Relaxed crystal structures

NiO2 (P42/mnm), relaxed in r2SCAN:
{"group": "P4_2/mnm", "cell": {"a": 4.259, "c": 2.869}, "sites": [["Ni", "2a", 0, 0, 0], ["O", "4f", 0.306, 0.306, 0]]}

Ni12AlO26 (R-3), relaxed in r2SCAN:
{"group": "R-3", "cell": {"a": 10.031, "c": 13.555}, "sites": [["Al", "3a", 0, 0, 0], ["Ni", "18f", 0.2305, 0.9233, 0], ["Ni", "18f", 0.5384, 0.1538, 0.0002], ["O", "18f", 0.1308, 0.1833, 0.0692], ["O", "18f", 0.7438, 0.6412, 0.0693], ["O", "18f", 0.4365, 0.4113, 0.069], ["O", "18f", 0.2056, 0.4882, 0.0687], ["O", "6c", 0, 0, 0.2638]]}

Ni18AlO38 (R-3), relaxed in r2SCAN:
{"group": "R-3", "cell": {"a": 12.118, "c": 13.638}, "sites": [["Al", "3a", 0, 0, 0], ["Ni", "18f", 0.1577, 0.8948, 0], ["Ni", "18f", 0.421, 0.0526, 0], ["Ni", "18f", 0.3157, 0.7895, -0.0002], ["O", "18f", 0.1433, 0.0179, 0.0689], ["O", "18f", 0.7192, 0.9649, 0.0688], ["O", "18f", 0.2991, 0.9122, 0.0686], ["O", "18f", 0.4044, 0.1756, 0.0687], ["O", "18f", 0.3506, 0.5438, 0.0686], ["O", "18f", 0.5088, 0.4386, 0.0687], ["O", "6c", 0, 0, 0.2644]]}

Li11Ni13O32 (R32), relaxed in r2SCAN:
{"group": "R32", "cell": {"a": 11.309, "c": 13.713}, "sites": [["Li", "9e", 0.7518, 0, 0.5], ["Li", "6c", 0, 0, 0.379], ["Li", "18f", 0.8264, 0.1626, 0.0377], ["Ni", "3a", 0, 0, 0], ["Ni", "9e", 0.255, 0, 0.5], ["Ni", "9d", 0.4937, 0, 0], ["Ni", "18f", 0.9201, 0.0866, 0.8308], ["O", "6c", 0, 0, 0.2382], ["O", "18f", 0.2422, 0.988, 0.2455], ["O", "18f", 0.4432, 0.5897, 0.0843], ["O", "18f", 0.9756, 0.7505, 0.7477], ["O", "18f", 0.3217, 0.1492, 0.9031], ["O", "18f", 0.9309, 0.8536, 0.0885]]}

Ni18GaO38 (R-3), relaxed in r2SCAN:
{"group": "R-3", "cell": {"a": 12.151, "c": 13.685}, "sites": [["Ga", "3a", 0, 0, 0], ["Ni", "18f", 0.1591, 0.8939, 0], ["Ni", "18f", 0.4215, 0.0527, 0], ["Ni", "18f", 0.316, 0.7893, -0.0001], ["O", "18f", 0.1488, 0.0186, 0.0695], ["O", "18f", 0.7182, 0.9648, 0.0686], ["O", "18f", 0.2998, 0.9121, 0.0684], ["O", "18f", 0.4053, 0.176, 0.0684], ["O", "18f", 0.3506, 0.5439, 0.0683], ["O", "18f", 0.5089, 0.4386, 0.0684], ["O", "6c", 0, 0, 0.2646]]}

KNi6O12 (I4/m), relaxed in r2SCAN:
{"group": "I4/m", "cell": {"a": 9.496, "c": 8.456}, "sites": [["K", "4e", 0, 0, 0.2005], ["Ni", "8h", 0.3491, 0.1661, 0], ["Ni", "16i", 0.3492, 0.1664, 0.3334], ["O", "8h", 0.1531, 0.2005, 0], ["O", "16i", 0.1545, 0.2025, 0.334], ["O", "8h", 0.5431, 0.1699, 0], ["O", "16i", 0.5429, 0.1728, 0.3329]]}

NaNi4O8 (C2/m), relaxed in r2SCAN:
{"group": "I2/m", "cell": {"a": 8.935, "b": 2.83, "c": 9.79, "beta": 92.7}, "sites": [["Na", "2a", 0, 0, 0], ["Ni", "4i", 0.3418, 0, 0.1612], ["Ni", "4i", 0.8256, 0, 0.3567], ["O", "4i", 0.1395, 0, 0.2116], ["O", "4i", 0.8149, 0, 0.1647], ["O", "4i", 0.5433, 0, 0.1317], ["O", "4i", 0.794, 0, 0.5426]]}

Ni18AlO38 (P-3), relaxed in r2SCAN:
{"group": "P-3", "cell": {"a": 12.119, "c": 4.526}, "sites": [["Al", "1a", 0, 0, 0], ["Ni", "6g", 0.1578, 0.8948, 0.0001], ["Ni", "6g", 0.421, 0.0526, 0.0004], ["Ni", "6g", 0.3158, 0.7895, 0.0003], ["O", "6g", 0.1433, 0.0179, 0.2074], ["O", "6g", 0.719, 0.9649, 0.2067], ["O", "6g", 0.2991, 0.9123, 0.2074], ["O", "6g", 0.4045, 0.1758, 0.2069], ["O", "6g", 0.3507, 0.5437, 0.2072], ["O", "6g", 0.5087, 0.4384, 0.2068], ["O", "2d", "1/3", "2/3", 0.7932]]}

NaNi4O8 (C2/m), relaxed in r2SCAN:
{"group": "C2/m", "cell": {"a": 9.766, "b": 5.533, "c": 6.51, "beta": 119.42}, "sites": [["Na", "2a", 0, 0, 0], ["Ni", "2c", 0, 0, 0.5], ["Ni", "2d", 0, 0.5, 0.5], ["Ni", "4f", 0.25, 0.25, 0.5], ["O", "4i", 0.2205, 0, 0.6672], ["O", "4i", 0.2605, 0, 0.3198], ["O", "8j", 0.0312, 0.2492, 0.3346]]}

NaNi4O8 (Cmcm), relaxed in r2SCAN:
{"group": "Cmcm", "cell": {"a": 5.532, "b": 9.763, "c": 11.403}, "sites": [["Na", "4c", 0, 0.8348, 0.25], ["Ni", "4a", 0, 0, 0], ["Ni", "4b", 0, 0.5, 0], ["Ni", "8d", 0.25, 0.25, 0], ["O", "8f", 0, 0.1657, 0.0832], ["O", "8f", 0, 0.6804, 0.0895], ["O", "16h", 0.2491, 0.9146, 0.0824]]}

NaNi4O8 (C2/m), relaxed in r2SCAN:
{"group": "C2/m", "cell": {"a": 12.881, "b": 2.832, "c": 8.984, "beta": 131.62}, "sites": [["Na", "2a", 0, 0, 0], ["Ni", "4i", 0.144, 0, 0.4704], ["Ni", "4i", 0.3368, 0, 0.1802], ["O", "4i", 0.0439, 0, 0.7447], ["O", "4i", 0.2935, 0, 0.9334], ["O", "4i", 0.3388, 0, 0.6535], ["O", "4i", 0.3632, 0, 0.4068]]}
